Relaxed structures: amorphous Al0.5Zn0.5O0.91N0.23 on GaN

The learned potential PET-MAD made the insulator by melting and quenching. DFT then relaxed each cell, the stacks only partly.

A periodic stack with two interfaces, and hydrogen caps where the channel is cut (Al33Ga120H18N137O66Zn33), relaxed in r2SCAN:
407
Lattice="9.5674 5.5237 0 -9.5674 5.5237 0 0 0 48.6565" pbc="T T T"
Ga 1.604 2.74 0.082
Ga 3.216 5.461 0.097
Ga -4.742 8.239 0.082
Ga -1.588 8.265 0.088
Ga 0.04 10.997 0.087
N -4.756 4.564 0.6
N -1.581 4.59 0.6
N -6.354 7.308 0.607
N 3.226 7.314 0.649
N 6.396 7.344 0.585
N 0.016 1.82 0.668
N 1.567 4.585 0.661
N 4.824 4.555 0.685
N -3.177 7.308 0.656
N 0.003 7.339 0.651
N -1.581 10.117 0.67
N 1.632 10.068 0.667
Ga -3.187 1.843 2.563
Ga -0.006 1.844 2.604
Ga -4.776 4.598 2.564
Ga -1.592 4.604 2.559
Ga 1.581 4.606 2.604
Ga 4.792 4.601 2.62
Ga 7.972 4.606 2.61
Ga -3.187 7.35 2.604
Ga -6.376 7.352 2.594
Ga 0.005 7.359 2.594
Ga 3.196 7.365 2.592
Ga 1.603 10.117 2.601
N 0 0 3.237
N -4.784 2.762 3.237
N -1.595 2.762 3.237
N 1.595 2.762 3.237
N 4.784 2.762 3.237
N -6.378 5.524 3.237
N -3.189 5.524 3.237
N 0 5.524 3.237
N 3.189 5.524 3.237
N 6.378 5.524 3.237
N -1.595 8.286 3.237
N 1.595 8.286 3.237
Ga 0 0 5.194
Ga -4.784 2.762 5.194
Ga -1.595 2.762 5.194
Ga 1.595 2.762 5.194
Ga 4.784 2.762 5.194
Ga -6.378 5.524 5.194
Ga -3.189 5.524 5.194
Ga 0 5.524 5.194
Ga 3.189 5.524 5.194
Ga 6.378 5.524 5.194
Ga -1.595 8.286 5.194
Ga 1.595 8.286 5.194
N -3.189 1.841 5.835
N 0 1.841 5.835
N 3.189 1.841 5.835
N -7.973 4.603 5.835
N -4.784 4.603 5.835
N -1.595 4.603 5.835
N 1.595 4.603 5.835
N 4.784 4.603 5.835
N 7.973 4.603 5.835
N -3.189 7.365 5.835
N 0 7.365 5.835
N 3.189 7.365 5.835
Ga -3.189 1.841 7.792
Ga 0 1.841 7.792
Ga 3.189 1.841 7.792
Ga -7.973 4.603 7.792
Ga -4.784 4.603 7.792
Ga -1.595 4.603 7.792
Ga 1.595 4.603 7.792
Ga 4.784 4.603 7.792
Ga 7.973 4.603 7.792
Ga -3.189 7.365 7.792
Ga 0 7.365 7.792
Ga 3.189 7.365 7.792
N 0 0 8.432
N -4.784 2.762 8.432
N -1.595 2.762 8.432
N 1.595 2.762 8.432
N 4.784 2.762 8.432
N -6.378 5.524 8.432
N -3.189 5.524 8.432
N 0 5.524 8.432
N 3.189 5.524 8.432
N 6.378 5.524 8.432
N -1.595 8.286 8.432
N 1.595 8.286 8.432
Ga 0 0 10.389
Ga -4.784 2.762 10.389
Ga -1.595 2.762 10.389
Ga 1.595 2.762 10.389
Ga 4.784 2.762 10.389
Ga -6.378 5.524 10.389
Ga -3.189 5.524 10.389
Ga 0 5.524 10.389
Ga 3.189 5.524 10.389
Ga 6.378 5.524 10.389
Ga -1.595 8.286 10.389
Ga 1.595 8.286 10.389
N -3.189 1.841 11.029
N 0 1.841 11.029
N 3.189 1.841 11.029
N -7.973 4.603 11.029
N -4.784 4.603 11.029
N -1.595 4.603 11.029
N 1.595 4.603 11.029
N 4.784 4.603 11.029
N 7.973 4.603 11.029
N -3.189 7.365 11.029
N 0 7.365 11.029
N 3.189 7.365 11.029
H -3.189 1.841 12.049
H 0 1.841 12.049
H 3.189 1.841 12.049
H -7.973 4.603 12.049
H -1.595 4.603 12.049
H 4.784 4.603 12.049
H -3.189 7.365 12.049
H 0 7.365 12.049
H 3.189 7.365 12.049
H -3.189 1.841 16.009
H 0 1.841 16.009
H 3.189 1.841 16.009
H -7.973 4.603 16.009
H -1.595 4.603 16.009
H 4.784 4.603 16.009
H -3.189 7.365 16.009
H 0 7.365 16.009
H 3.189 7.365 16.009
N -3.189 1.841 17.029
N 0 1.841 17.029
N 3.189 1.841 17.029
N -7.973 4.603 17.029
N -4.784 4.603 17.029
N -1.595 4.603 17.029
N 1.595 4.603 17.029
N 4.784 4.603 17.029
N 7.973 4.603 17.029
N -3.189 7.365 17.029
N 0 7.365 17.029
N 3.189 7.365 17.029
Ga 0 0 17.669
Ga -4.784 2.762 17.669
Ga -1.595 2.762 17.669
Ga 1.595 2.762 17.669
Ga 4.784 2.762 17.669
Ga -6.378 5.524 17.669
Ga -3.189 5.524 17.669
Ga 0 5.524 17.669
Ga 3.189 5.524 17.669
Ga 6.378 5.524 17.669
Ga -1.595 8.286 17.669
Ga 1.595 8.286 17.669
N 0 0 19.626
N -4.784 2.762 19.626
N -1.595 2.762 19.626
N 1.595 2.762 19.626
N 4.784 2.762 19.626
N -6.378 5.524 19.626
N -3.189 5.524 19.626
N 0 5.524 19.626
N 3.189 5.524 19.626
N 6.378 5.524 19.626
N -1.595 8.286 19.626
N 1.595 8.286 19.626
Ga -3.189 1.841 20.266
Ga 0 1.841 20.266
Ga 3.189 1.841 20.266
Ga -7.973 4.603 20.266
Ga -4.784 4.603 20.266
Ga -1.595 4.603 20.266
Ga 1.595 4.603 20.266
Ga 4.784 4.603 20.266
Ga 7.973 4.603 20.266
Ga -3.189 7.365 20.266
Ga 0 7.365 20.266
Ga 3.189 7.365 20.266
N -3.189 1.841 22.223
N 0 1.841 22.223
N 3.189 1.841 22.223
N -7.973 4.603 22.223
N -4.784 4.603 22.223
N -1.595 4.603 22.223
N 1.595 4.603 22.223
N 4.784 4.603 22.223
N 7.973 4.603 22.223
N -3.189 7.365 22.223
N 0 7.365 22.223
N 3.189 7.365 22.223
Ga 0 0 22.863
Ga -4.784 2.762 22.863
Ga -1.595 2.762 22.863
Ga 1.595 2.762 22.863
Ga 4.784 2.762 22.863
Ga -6.378 5.524 22.863
Ga -3.189 5.524 22.863
Ga 0 5.524 22.863
Ga 3.189 5.524 22.863
Ga 6.378 5.524 22.863
Ga -1.595 8.286 22.863
Ga 1.595 8.286 22.863
N 0 0 24.82
N -4.784 2.762 24.82
N -1.595 2.762 24.82
N 1.595 2.762 24.82
N 4.784 2.762 24.82
N -6.378 5.524 24.82
N -3.189 5.524 24.82
N 0 5.524 24.82
N 3.189 5.524 24.82
N 6.378 5.524 24.82
N -1.595 8.286 24.82
N 1.595 8.286 24.82
Ga 1.597 4.613 25.448
Ga -3.198 1.849 25.469
Ga 0.001 1.845 25.458
Ga -4.788 4.62 25.491
Ga -1.605 4.613 25.473
Ga 4.783 4.605 25.461
Ga 7.966 4.615 25.457
Ga -6.371 7.359 25.462
Ga -3.196 7.358 25.481
Ga 0.014 7.379 25.465
Ga 3.18 7.377 25.469
Ga 1.603 10.118 25.488
N -3.215 1.901 27.421
N 0.012 1.871 27.43
N 3.187 1.863 27.395
N -1.613 4.646 27.424
N 4.783 4.646 27.386
N -4.815 4.677 27.429
N 1.585 4.652 27.397
N 7.95 4.668 27.422
N -3.193 7.381 27.429
N 0.014 7.423 27.421
N 3.156 7.424 27.395
N 1.584 10.127 27.438
Ga 1.627 2.813 27.946
Ga -1.608 8.331 27.949
Ga 0.008 0.019 28.01
Ga -4.825 2.838 28.029
Ga -1.611 2.804 28.039
Ga -0.025 5.576 27.982
Ga 3.216 5.594 28.046
Ga 4.775 2.813 28.08
Ga 6.334 5.594 28.058
Ga -3.216 5.531 28.185
Ga -6.421 5.562 28.154
Ga 1.608 8.314 28.205
O -5.077 2.931 29.84
O -1.487 8.343 29.848
O -1.488 2.767 29.862
O 1.762 3.012 29.905
O -9.523 5.519 29.924
O 6.333 5.571 29.922
N 3.153 5.691 29.922
O 0.194 5.751 29.864
N 4.699 2.801 29.957
N -3.274 5.5 30.095
N -6.692 5.701 30.061
N 1.546 8.342 30.241
Al 1.649 4.815 30.43
Zn 0.075 1.992 30.54
Zn -3.288 7.363 30.499
Al 3.229 1.917 30.614
Al -0.111 7.409 30.635
Zn 7.902 4.654 30.653
Al 3.331 7.397 30.696
Zn 4.649 4.651 30.786
Zn -5.019 4.771 30.828
Al 1.471 10.196 30.773
Zn -2.367 4.133 31.022
Zn 6.266 6.998 31.35
O 1.534 4.817 32.127
O 4.35 7.015 32.079
O 7.775 5.71 32.283
N -0.793 7.369 32.323
O 0.51 2.195 32.394
O -2.757 2.982 32.423
O -6.164 7.383 32.355
O 0.892 10.501 32.489
O 5.264 4.098 32.564
O -5.558 4.39 32.681
Al -0.29 0.767 33.049
Zn 0.539 6.213 33.245
Zn -4.48 2.892 33.312
Al 1.219 3.555 33.287
Zn -6.679 5.704 33.413
Zn -2.343 7.567 33.359
Al 4.234 2.979 33.459
Zn 0.005 8.88 33.583
Zn 6.7 4.871 33.71
O 1.468 7.715 34.012
O 0.085 4.568 34.201
O 2.701 3.431 34.301
O -4.032 7.619 34.355
O -0.598 1.183 34.668
N -1.624 9.104 34.766
Zn 3.018 7.905 34.895
O -7.411 6.082 35.133
O 4.83 7.507 35.181
O 5.439 4.648 35.418
Al -3.215 8.636 35.616
Al 0.625 1.328 35.846
Zn -0.606 4.567 35.841
Zn 2.283 4.058 36.085
Al 4.689 6.049 36.144
Zn -0.568 9.541 36.437
O 0.635 3.005 36.575
Al -7.23 5.108 36.65
O 2.515 8.823 36.691
N 2.808 5.883 36.776
O -0.084 7.509 36.923
N -8.962 5.532 37.123
Al 1.649 7.355 37.293
N -3.198 7.733 37.259
O -1.352 5.08 37.448
N -5.746 5.717 37.517
Al -4.977 7.299 37.55
O 3.677 3.277 37.66
Al -1.538 6.866 37.71
O 5.26 5.709 37.944
Zn -5.217 4.09 38.119
Zn -0.551 3.421 38.207
Al 3.612 4.964 38.194
Zn 6.353 3.939 38.434
O -1.41 9.859 38.371
Al 9.112 5.746 38.573
Zn 6.268 7.36 38.934
N -1.412 1.81 38.995
O 1.566 7.411 39.081
N -4.762 2.939 39.514
O -1.363 7.159 39.512
O 3.086 5.227 39.841
O 0.577 3.51 39.992
O 0.559 0.466 40.114
Zn 3.23 7.436 40.13
O -3.869 8.697 40.183
Al 0.26 7.461 40.269
Al -0.29 2.055 40.451
Al -2.819 7.299 40.565
O -3.767 5.824 40.742
Al -4.534 4.258 40.836
Al 1.59 4.701 40.77
Zn 4.365 4.125 41.111
Al -8.052 4.834 41.059
O 0.523 6.015 41.328
O 0.675 8.846 41.265
O -6.221 4.683 41.404
O 2.57 4.04 42.047
O -3.642 3.363 42.108
O 3.004 7.516 42.083
O -0.876 2.081 42.166
N -2.139 7.384 42.298
O -8.058 5.773 42.573
O 4.802 5.368 42.722
Zn -0.859 5.91 42.732
Zn 4.801 7.375 42.694
Zn -3.695 6.548 42.918
O 8.372 4.909 42.956
Al -0.091 0.74 43.101
Al -2.2 3.003 43.072
Al -6.484 5.104 43.16
Al -1.407 8.706 43.341
Al 1.823 7.787 43.408
Al 3.189 4.851 43.471
Zn 6.531 5.321 43.611
O -1.531 4.447 43.841
O -5.118 5.953 43.908
O 0.039 7.857 44.008
O 6.534 7.263 44.068
O 2.258 6.199 44.192
N 2.549 9.318 44.354
O -2.756 9.099 44.506
O 3.459 3.596 44.583
O 0.378 1.191 44.677
Zn -8.301 4.928 45.476
Zn -4.702 5.917 45.805
Zn -1.506 4.536 45.891
Zn -0.148 7.747 46.042
Zn -3.083 1.779 46.064
Zn 1.884 6.198 46.096
Al 3.212 8.909 46.074
Al 3.22 3.454 46.228
Al -3.154 9.184 46.188
Al 0.152 1.809 46.264
N -1.413 2.694 46.679
O -6.274 5.123 46.74
O -3.113 5.48 46.704
O -0.048 5.71 46.698
O 4.717 8.16 46.699
O 1.706 2.631 46.83
O 6.331 5.344 46.78
N 1.684 8.107 46.76
O -4.71 8.311 46.803
O 0.248 0.151 46.94
O -1.76 8.367 46.905
O 3.139 5.047 46.965
Ga -1.562 2.752 48.579
Ga -6.372 5.443 48.62
Ga -3.164 5.487 48.565
Ga -0.006 5.522 48.584
Ga 6.396 5.492 48.649
Ga 1.611 8.223 48.637
Ga 4.794 8.241 48.601

A periodic stack with two interfaces, and hydrogen caps where the channel is cut (Al33Ga120H18N137O66Zn33), relaxed in r2SCAN:
407
Lattice="9.5674 5.5237 0 -9.5674 5.5237 0 0 0 48.3997" pbc="T T T"
Ga -3.197 5.504 0.037
Ga 3.17 5.518 0.025
Ga -1.597 8.273 0.009
Ga 0.001 0.013 0.069
Ga -4.779 2.768 0.108
Ga -6.354 5.534 0.073
Ga 6.388 5.51 0.096
N -3.167 1.843 0.647
N 0.018 1.86 0.642
N 3.196 1.858 0.624
N -1.593 4.582 0.613
N 1.547 4.608 0.633
N -3.194 7.383 0.612
N 0.019 7.352 0.555
N -7.957 4.599 0.654
N -4.785 4.609 0.701
N 4.789 4.6 0.659
N 3.18 7.364 0.687
N -1.589 10.103 0.681
Ga 0.007 7.356 2.548
Ga -3.18 1.846 2.602
Ga 0.004 1.851 2.589
Ga 3.191 1.85 2.583
Ga -4.783 4.607 2.626
Ga -1.585 4.6 2.567
Ga 1.58 4.606 2.573
Ga 4.781 4.598 2.595
Ga -3.194 7.374 2.575
Ga 3.181 7.363 2.611
Ga -1.594 10.119 2.618
Ga 1.598 10.121 2.601
N 0 0 3.237
N -4.784 2.762 3.237
N -1.595 2.762 3.237
N 1.595 2.762 3.237
N 4.784 2.762 3.237
N -6.378 5.524 3.237
N -3.189 5.524 3.237
N 0 5.524 3.237
N 3.189 5.524 3.237
N 6.378 5.524 3.237
N -1.595 8.286 3.237
N 1.595 8.286 3.237
Ga 0 0 5.194
Ga -4.784 2.762 5.194
Ga -1.595 2.762 5.194
Ga 1.595 2.762 5.194
Ga 4.784 2.762 5.194
Ga -6.378 5.524 5.194
Ga -3.189 5.524 5.194
Ga 0 5.524 5.194
Ga 3.189 5.524 5.194
Ga 6.378 5.524 5.194
Ga -1.595 8.286 5.194
Ga 1.595 8.286 5.194
N -3.189 1.841 5.835
N 0 1.841 5.835
N 3.189 1.841 5.835
N -7.973 4.603 5.835
N -4.784 4.603 5.835
N -1.595 4.603 5.835
N 1.595 4.603 5.835
N 4.784 4.603 5.835
N 7.973 4.603 5.835
N -3.189 7.365 5.835
N 0 7.365 5.835
N 3.189 7.365 5.835
Ga -3.189 1.841 7.792
Ga 0 1.841 7.792
Ga 3.189 1.841 7.792
Ga -7.973 4.603 7.792
Ga -4.784 4.603 7.792
Ga -1.595 4.603 7.792
Ga 1.595 4.603 7.792
Ga 4.784 4.603 7.792
Ga 7.973 4.603 7.792
Ga -3.189 7.365 7.792
Ga 0 7.365 7.792
Ga 3.189 7.365 7.792
N 0 0 8.432
N -4.784 2.762 8.432
N -1.595 2.762 8.432
N 1.595 2.762 8.432
N 4.784 2.762 8.432
N -6.378 5.524 8.432
N -3.189 5.524 8.432
N 0 5.524 8.432
N 3.189 5.524 8.432
N 6.378 5.524 8.432
N -1.595 8.286 8.432
N 1.595 8.286 8.432
Ga 0 0 10.389
Ga -4.784 2.762 10.389
Ga -1.595 2.762 10.389
Ga 1.595 2.762 10.389
Ga 4.784 2.762 10.389
Ga -6.378 5.524 10.389
Ga -3.189 5.524 10.389
Ga 0 5.524 10.389
Ga 3.189 5.524 10.389
Ga 6.378 5.524 10.389
Ga -1.595 8.286 10.389
Ga 1.595 8.286 10.389
N -3.189 1.841 11.029
N 0 1.841 11.029
N 3.189 1.841 11.029
N -7.973 4.603 11.029
N -4.784 4.603 11.029
N -1.595 4.603 11.029
N 1.595 4.603 11.029
N 4.784 4.603 11.029
N 7.973 4.603 11.029
N -3.189 7.365 11.029
N 0 7.365 11.029
N 3.189 7.365 11.029
H -3.189 1.841 12.049
H 0 1.841 12.049
H 3.189 1.841 12.049
H -7.973 4.603 12.049
H -1.595 4.603 12.049
H 4.784 4.603 12.049
H -3.189 7.365 12.049
H 0 7.365 12.049
H 3.189 7.365 12.049
H -3.189 1.841 16.009
H 0 1.841 16.009
H 3.189 1.841 16.009
H -7.973 4.603 16.009
H -1.595 4.603 16.009
H 4.784 4.603 16.009
H -3.189 7.365 16.009
H 0 7.365 16.009
H 3.189 7.365 16.009
N -3.189 1.841 17.029
N 0 1.841 17.029
N 3.189 1.841 17.029
N -7.973 4.603 17.029
N -4.784 4.603 17.029
N -1.595 4.603 17.029
N 1.595 4.603 17.029
N 4.784 4.603 17.029
N 7.973 4.603 17.029
N -3.189 7.365 17.029
N 0 7.365 17.029
N 3.189 7.365 17.029
Ga 0 0 17.669
Ga -4.784 2.762 17.669
Ga -1.595 2.762 17.669
Ga 1.595 2.762 17.669
Ga 4.784 2.762 17.669
Ga -6.378 5.524 17.669
Ga -3.189 5.524 17.669
Ga 0 5.524 17.669
Ga 3.189 5.524 17.669
Ga 6.378 5.524 17.669
Ga -1.595 8.286 17.669
Ga 1.595 8.286 17.669
N 0 0 19.626
N -4.784 2.762 19.626
N -1.595 2.762 19.626
N 1.595 2.762 19.626
N 4.784 2.762 19.626
N -6.378 5.524 19.626
N -3.189 5.524 19.626
N 0 5.524 19.626
N 3.189 5.524 19.626
N 6.378 5.524 19.626
N -1.595 8.286 19.626
N 1.595 8.286 19.626
Ga -3.189 1.841 20.266
Ga 0 1.841 20.266
Ga 3.189 1.841 20.266
Ga -7.973 4.603 20.266
Ga -4.784 4.603 20.266
Ga -1.595 4.603 20.266
Ga 1.595 4.603 20.266
Ga 4.784 4.603 20.266
Ga 7.973 4.603 20.266
Ga -3.189 7.365 20.266
Ga 0 7.365 20.266
Ga 3.189 7.365 20.266
N -3.189 1.841 22.223
N 0 1.841 22.223
N 3.189 1.841 22.223
N -7.973 4.603 22.223
N -4.784 4.603 22.223
N -1.595 4.603 22.223
N 1.595 4.603 22.223
N 4.784 4.603 22.223
N 7.973 4.603 22.223
N -3.189 7.365 22.223
N 0 7.365 22.223
N 3.189 7.365 22.223
Ga 0 0 22.863
Ga -4.784 2.762 22.863
Ga -1.595 2.762 22.863
Ga 1.595 2.762 22.863
Ga 4.784 2.762 22.863
Ga -6.378 5.524 22.863
Ga -3.189 5.524 22.863
Ga 0 5.524 22.863
Ga 3.189 5.524 22.863
Ga 6.378 5.524 22.863
Ga -1.595 8.286 22.863
Ga 1.595 8.286 22.863
N 0 0 24.82
N -4.784 2.762 24.82
N -1.595 2.762 24.82
N 1.595 2.762 24.82
N 4.784 2.762 24.82
N -6.378 5.524 24.82
N -3.189 5.524 24.82
N 0 5.524 24.82
N 3.189 5.524 24.82
N 6.378 5.524 24.82
N -1.595 8.286 24.82
N 1.595 8.286 24.82
Ga 3.195 7.365 25.445
Ga -3.185 1.842 25.488
Ga -0.005 1.845 25.452
Ga 3.193 1.844 25.465
Ga -7.978 4.609 25.453
Ga -4.777 4.6 25.483
Ga -1.596 4.599 25.478
Ga 1.589 4.603 25.458
Ga 4.787 4.603 25.455
Ga 7.968 4.605 25.477
Ga -3.187 7.37 25.474
Ga -0.01 7.361 25.462
N -3.187 1.839 27.44
N -0.011 1.854 27.372
N -1.606 4.606 27.424
N 1.583 4.612 27.41
N 4.776 4.612 27.4
N 7.958 4.614 27.433
N -6.36 7.36 27.403
N -3.18 7.394 27.431
N -0.027 7.358 27.412
N 3.195 7.358 27.387
N 1.576 10.129 27.403
N -4.763 4.596 27.465
Ga -0.017 0.033 28.032
Ga 1.58 2.752 28.037
Ga -6.389 5.5 28.018
Ga 3.178 5.515 27.971
Ga 1.58 8.275 27.961
Ga -1.588 2.754 28.108
Ga 4.791 2.786 28.067
Ga -0.008 5.528 28.073
Ga 6.365 5.526 28.091
Ga -3.176 5.558 28.061
Ga -1.579 8.312 28.097
Ga 4.79 8.267 28.099
O 1.633 8.145 29.789
O -0.077 0.141 29.877
N 1.61 2.634 29.92
O -0.063 5.333 29.927
O 3.185 5.545 29.945
O 6.08 5.523 29.928
O -6.373 5.681 29.854
O -2.85 5.8 29.931
O 4.589 8.034 29.923
N -1.512 2.791 30.023
N 4.822 2.844 30.02
O -1.582 8.375 29.976
Al 3.225 1.908 30.434
Al 3.054 7.339 30.439
Al 0.044 1.793 30.591
Al -1.584 4.61 30.553
Al -3.043 7.535 30.633
Zn 1.476 4.404 30.736
Al 4.725 4.66 30.665
Zn 0.126 9.317 30.684
Zn 6.594 7.229 30.83
Al -6.658 5.104 31.545
O -6.446 6.839 32.054
O 2.954 7.491 32.166
N 1.343 9.818 32.181
O -1.572 4.625 32.285
O 0.246 1.628 32.352
O -5.238 4.561 32.389
O 4.494 4.999 32.359
O -3.184 7.498 32.351
Zn -4.78 2.813 32.599
O 1.474 4.215 32.652
N 6.353 7.285 32.776
Zn -4.704 6.345 32.938
Zn -0.327 5.683 33.07
Al -8.87 5.661 33.237
Al 1.74 8.298 33.23
Zn -2.095 3.153 33.497
Zn 2.611 5.649 33.46
Al 5.395 5.935 33.592
Al 1.217 2.77 33.682
N 0.875 6.788 33.882
Zn -3.682 8.424 34.022
O 1.778 1.096 34.322
O 4.068 6.782 34.515
O -0.309 10.432 34.456
O 6.137 4.675 34.568
O -0.322 2.826 34.682
N -4.727 6.977 34.812
O 2.213 8.933 34.877
O 2.395 3.382 35.048
O -2.354 4.445 35.087
Zn -4.017 5.306 35.338
Al -6.457 7.253 35.379
Zn -0.295 1.098 35.71
Al 0.681 9.556 35.66
Zn 0.588 6.659 35.787
Al 3.617 8.036 35.754
Al -1.084 3.751 36.023
O -5.006 3.92 36.3
Zn 5.846 4.851 36.397
O 0.111 4.9 36.717
O -8.813 5.417 36.745
O 0.055 8.27 36.709
Zn 1.977 4.075 36.783
O 5.328 6.865 37.001
O 2.65 7.122 37.01
O -1.419 2.348 37.064
O -6.582 6.988 37.126
O 4.072 4.484 37.212
O 7.276 5.23 37.678
Al 3.928 6.174 37.784
Al 6.866 6.945 37.844
Zn -4.173 4.385 37.984
Zn -7.27 5.404 38.099
Zn -0.614 10.163 38.126
Zn 3.86 2.803 38.205
Zn -0.64 5.423 38.547
Zn 1.159 8.049 38.48
O 2.057 3.809 38.821
N -2.509 5.044 38.835
O -5.742 4.439 39.095
N 0.893 9.841 39.163
O 0.89 6.294 39.298
O -3.196 1.927 39.459
O 3.795 6.077 39.55
O -4.748 7.505 39.593
Zn -3.1 6.569 39.803
Al 2.207 5.277 39.863
Zn 1.04 2.614 40.009
Zn -2.233 3.535 40.08
O -7.399 6.683 40.437
Al -8.532 5.172 40.737
O -0.374 3.608 40.759
Al -5.893 4.009 40.761
Al 5.279 6.687 40.768
Al -5.721 6.975 40.932
O 4.372 8.083 41.388
O 2.1 4.519 41.511
O -2.546 7.272 41.554
O 2.116 9.606 41.583
O -0.137 0.416 41.701
O -5.167 5.454 41.668
O 4.894 5.268 41.898
O 6.697 6.897 41.965
O 4.301 2.59 42.223
Al 0.435 4.236 42.306
O -2.809 4.414 42.311
Al 3.601 4.233 42.515
Al -1.927 5.979 42.607
Zn -1.86 2.762 42.721
O -0.265 5.741 42.798
Al -3.579 7.983 42.846
Al -4.268 5.041 43.188
Al 6.361 5.651 43.194
Al -0.04 1.053 43.296
Zn -7.112 4.678 43.327
Zn 4.476 7.899 43.299
N -0.089 2.921 43.524
O 6.433 3.912 43.705
N -3.279 6.468 43.968
O 2.972 4.111 44.094
O -8.209 5.917 44.114
N -5.498 4.066 44.168
O 7.994 6.077 44.17
O 5.261 6.539 44.248
Zn -0.095 3.67 45.374
Zn -1.788 6.134 45.593
Zn 6.322 3.716 45.685
Zn -4.564 6.591 45.741
Al 3.161 3.795 45.777
Al -6.135 3.778 45.889
Zn -7.988 6.431 45.944
Al 7.991 6.373 45.91
Zn 1.545 6.439 45.986
Zn 4.693 6.426 46.017
Al 0.075 9.261 46.133
N -0.107 5.448 46.265
N 1.702 8.454 46.302
N 4.697 2.875 46.374
O -1.449 8.406 46.432
O -1.441 2.504 46.494
O 1.751 2.801 46.472
O -6.302 5.452 46.565
O -3.272 5.511 46.634
N 3.132 5.467 46.559
O 6.538 5.559 46.6
N -0.069 11.003 46.563
O 4.609 8.291 46.688
Ga -0.041 5.48 48.213
Ga -1.585 2.76 48.337
Ga 4.777 2.786 48.295
Ga 1.601 2.79 48.391
Ga 1.651 8.289 48.354
